Relaxed surfaces of GeNi2Mg4O8 (I4/mmm)

Miller indices refer to the conventional cell with roughly a = 5.9 Å, c = 8.3 Å. A slab's termination, or an adsorbate's site, needn't be the most stable one. Unless it was free, the lattice is the bulk crystal's, which may come from another functional.

A (110) slab (3 Ge, 12 Mg, 6 Ni and 24 O atoms), relaxed in r2SCAN with the first 15 atoms held:
45
Lattice="5.9074 0 0 0.0044 5.9074 0 0 0 24.9461" pbc="T T F"
O 2.956 2.954 11.336
O 2.954 0 11.523
Mg 1.478 1.477 11.523
Ni 4.432 1.477 11.523
O 0.002 2.954 11.523
Ni 1.48 4.431 11.523
Mg 4.434 4.431 11.523
O 0 0 11.71
Ge 0 0 13.611
Mg 2.954 0 13.611
O 1.347 1.346 13.611
O 4.564 1.344 13.611
Mg 0.002 2.954 13.611
O 1.348 4.563 13.611
O 4.565 4.562 13.611
O 0 0 7.085
O 2.954 0 7.377
Mg 1.422 1.421 7.375
Ni 4.5 1.408 7.42
O 0.002 2.954 7.377
Ni 1.413 4.498 7.419
Mg 4.49 4.487 7.375
O 2.956 2.954 7.491
Mg 2.954 0 9.438
O 1.613 1.611 9.441
O 4.299 1.609 9.446
Mg 0.002 2.954 9.438
Ge 2.956 2.954 9.413
O 1.612 4.298 9.446
O 4.299 4.296 9.441
O 0 0 15.519
O 2.954 0 15.704
Mg 1.471 1.469 15.695
Ni 4.434 1.474 15.7
O 0.002 2.954 15.704
Ni 1.478 4.433 15.699
Mg 4.441 4.438 15.695
O 2.956 2.954 15.786
Ge 2.956 2.954 17.638
Mg 2.954 0 17.803
O 4.268 1.64 17.799
O 1.652 1.651 17.815
Mg 0.002 2.954 17.803
O 1.644 4.267 17.799
O 4.26 4.256 17.815

A (101) slab (6 Ge, 24 Mg, 12 Ni and 48 O atoms), relaxed in r2SCAN:
90
Lattice="5.9052 0 0 0 10.2332 0 0 0 28.7883" pbc="T T F"
Mg 1.414 0.76 7.492
Ni 3.128 3.432 7.479
Mg 1.44 6.044 7.493
O 1.659 2.511 8.312
O 2.89 5.066 8.266
O 0.032 0.07 8.485
O 2.893 0.133 8.498
O 4.348 2.511 8.505
O 0.05 5.214 8.488
O 1.388 7.614 8.509
O 4.462 7.566 8.554
Mg 4.434 9.372 9.366
Ge 5.826 6.871 9.518
Ge 3.009 1.65 9.587
Ni 5.881 1.692 9.581
Mg 4.477 4.334 9.579
Ni 2.966 6.848 9.597
Mg 1.429 9.341 9.631
Mg 1.461 4.277 9.657
O 2.953 3.255 10.618
O 4.312 0.92 10.677
O 1.618 0.97 10.665
O 4.552 6.021 10.692
O 1.321 6.053 10.663
O 5.891 8.372 10.685
O 0.002 3.388 10.773
O 2.937 8.543 10.802
Mg 1.477 2.553 11.994
Mg 4.432 2.565 11.991
Ni 5.904 5.138 11.984
Mg 1.466 7.664 11.976
Mg 4.428 7.704 11.965
Ni 2.962 10.223 11.985
O 2.957 1.714 13.182
O 5.901 6.828 13.194
O 0.001 1.862 13.298
O 1.348 4.191 13.294
O 4.562 4.191 13.295
O 2.95 6.979 13.298
O 1.606 9.311 13.296
O 4.296 9.313 13.301
Mg 1.477 0.854 14.397
Mg 4.427 0.854 14.403
Ge 0.003 3.418 14.394
Ni 2.955 3.418 14.394
Mg 1.477 5.982 14.392
Mg 4.427 5.981 14.385
Ge 2.948 8.534 14.394
Ni 5.904 8.534 14.394
O 1.348 2.644 15.494
O 4.562 2.645 15.494
O 0.001 4.973 15.49
O 1.606 7.758 15.492
O 4.296 7.756 15.488
O 2.95 10.09 15.491
O 5.901 0.008 15.594
O 2.957 5.122 15.607
Ni 5.904 1.698 16.805
Mg 1.477 4.283 16.794
Mg 4.432 4.271 16.797
Ni 2.962 6.846 16.803
Mg 1.466 9.405 16.812
Mg 4.428 9.365 16.823
O 0.002 3.448 18.016
O 2.937 8.526 17.987
O 1.321 0.783 18.125
O 4.552 0.815 18.096
O 1.618 5.865 18.124
O 4.312 5.915 18.112
O 5.891 8.697 18.103
O 2.953 3.581 18.171
Mg 1.461 2.559 19.132
Mg 4.477 2.502 19.209
Ni 5.881 5.144 19.207
Ge 3.009 5.186 19.201
Mg 1.429 7.728 19.157
Ni 2.966 10.221 19.192
Ge 5.826 10.198 19.271
Mg 4.434 7.696 19.422
O 4.462 9.503 20.235
O 0.05 1.622 20.301
O 4.348 4.325 20.284
O 2.893 6.703 20.291
O 0.032 6.766 20.303
O 1.388 9.454 20.279
O 2.89 1.77 20.523
O 1.659 4.325 20.477
Mg 1.44 0.792 21.295
Ni 3.128 3.404 21.31
Mg 1.414 6.076 21.297

A (001) slab (3 Ge, 12 Mg, 6 Ni and 24 O atoms), relaxed in r2SCAN with the first 15 atoms held:
45
Lattice="5.9052 0 0 0 5.9052 0 0 0 24.9526" pbc="T T F"
Ni 2.953 0 11.339
O 1.609 1.609 11.339
O 4.297 1.609 11.339
Ni 0 2.953 11.339
Ge 2.953 2.953 11.339
O 1.609 4.297 11.339
O 4.297 4.297 11.339
O 2.953 2.953 13.242
O 2.953 0 13.428
Mg 1.476 1.476 13.428
Mg 4.429 1.476 13.428
O 0 2.953 13.428
Mg 1.476 4.429 13.428
Mg 4.429 4.429 13.428
O 0 0 13.614
Ni 2.953 0 7.153
O 1.305 1.305 7.151
O 4.6 1.305 7.151
Ni 0 2.953 7.152
O 1.305 4.6 7.151
O 4.6 4.6 7.151
Ge 0 0 7.302
O 0 0 9.165
O 2.953 0 9.243
Mg 1.481 1.481 9.247
Mg 4.424 1.481 9.247
O 0 2.953 9.243
Mg 1.481 4.424 9.247
Mg 4.424 4.424 9.247
O 2.953 2.953 9.433
Ge 0 0 15.531
Ni 2.953 0 15.522
O 1.34 1.34 15.512
O 4.565 1.34 15.512
Ni 0 2.953 15.523
O 1.34 4.565 15.512
O 4.565 4.565 15.512
O 0 0 17.489
Mg 1.538 1.537 17.547
Mg 4.368 1.537 17.547
Mg 1.538 4.368 17.547
Mg 4.368 4.368 17.547
O 2.953 0 17.597
O 0 2.953 17.598
O 2.953 2.953 17.863

A (114) slab (6 Ge, 24 Mg, 12 Ni and 48 O atoms), relaxed in r2SCAN with the first 32 atoms held:
90
Lattice="8.3512 0 0 4.1756 9.3383 0 0 0 24.8466" pbc="T T F"
O 4.176 6.622 10.213
O 4.176 0.17 10.897
Ni 2.088 0.003 10.981
Ni 6.263 0.003 10.981
Mg 4.176 4.672 10.981
O 6.263 4.672 10.981
Mg 8.351 4.672 10.981
O 10.439 4.672 10.981
O 4.176 9.174 11.064
O 4.176 2.722 11.749
Mg 2.088 2.805 11.915
Mg 6.263 2.805 11.915
Ge 4.176 7.474 11.915
O 6.076 7.474 11.915
O 10.626 7.474 11.915
O 8.351 2.888 12.081
O 2.088 0.938 12.849
Mg 4.176 0.938 12.849
O 6.263 0.938 12.849
Mg 8.351 0.938 12.849
Ni 6.263 5.607 12.849
Ni 10.439 5.607 12.849
O 4.176 5.774 12.766
O 8.351 5.44 12.933
O 4.176 8.326 13.617
O 1.901 3.74 13.784
O 6.451 3.74 13.784
Ge 8.351 3.74 13.784
Mg 6.263 8.409 13.784
Mg 10.439 8.409 13.784
O 8.351 8.492 13.95
O 8.351 2.04 14.634
O 4.054 7.509 7.168
O 2.106 2.714 7.275
O 6.236 2.725 7.272
Mg 4.168 2.76 7.337
O 8.545 7.231 7.302
Mg 8.351 2.659 7.371
Ni 5.785 7.145 7.404
Ni 10.584 7.24 7.37
O 8.344 0.894 8.111
O 6.54 5.607 8.195
Mg 1.973 0.979 8.258
O 4.173 0.993 8.328
Mg 6.367 0.997 8.269
O 10.232 5.564 8.261
Ge 8.382 5.74 8.301
O 8.348 3.963 8.907
Ni 2.095 3.736 9.032
Ni 6.259 3.752 9.018
O 6.253 8.37 9.013
Mg 8.35 8.432 9.034
Mg 4.144 8.478 9.028
O 10.429 8.412 9.088
O 4.178 3.573 9.193
O 8.35 6.506 9.97
O 2.285 1.857 10.076
Ge 4.176 1.866 10.058
O 6.066 1.873 10.077
Mg 6.258 6.55 10.09
Mg 10.457 6.548 10.095
Mg 4.175 6.551 14.641
Ni 2.092 1.874 14.701
Ni 6.258 1.873 14.701
O 6.254 6.519 14.719
O 10.449 6.519 14.719
Mg 8.351 6.553 14.697
O 4.175 1.656 14.77
O 8.351 4.603 15.523
Mg 6.287 4.66 15.749
Mg 10.415 4.661 15.749
O 6.447 9.294 15.713
O 10.254 9.294 15.713
O 4.175 4.736 15.84
Ge 8.351 9.314 15.76
Mg 4.175 2.756 16.439
O 2.109 2.811 16.503
O 6.242 2.811 16.503
Ni 6.289 7.445 16.549
Ni 10.413 7.445 16.55
O 4.176 7.465 16.492
O 8.351 7.591 16.473
Mg 8.351 2.803 16.571
Ge 4.176 5.874 17.287
O 4.175 0.949 17.372
Mg 1.901 1.05 17.398
Mg 6.45 1.05 17.398
O 5.892 5.774 17.623
O 10.81 5.774 17.624
O 8.351 1.264 17.754
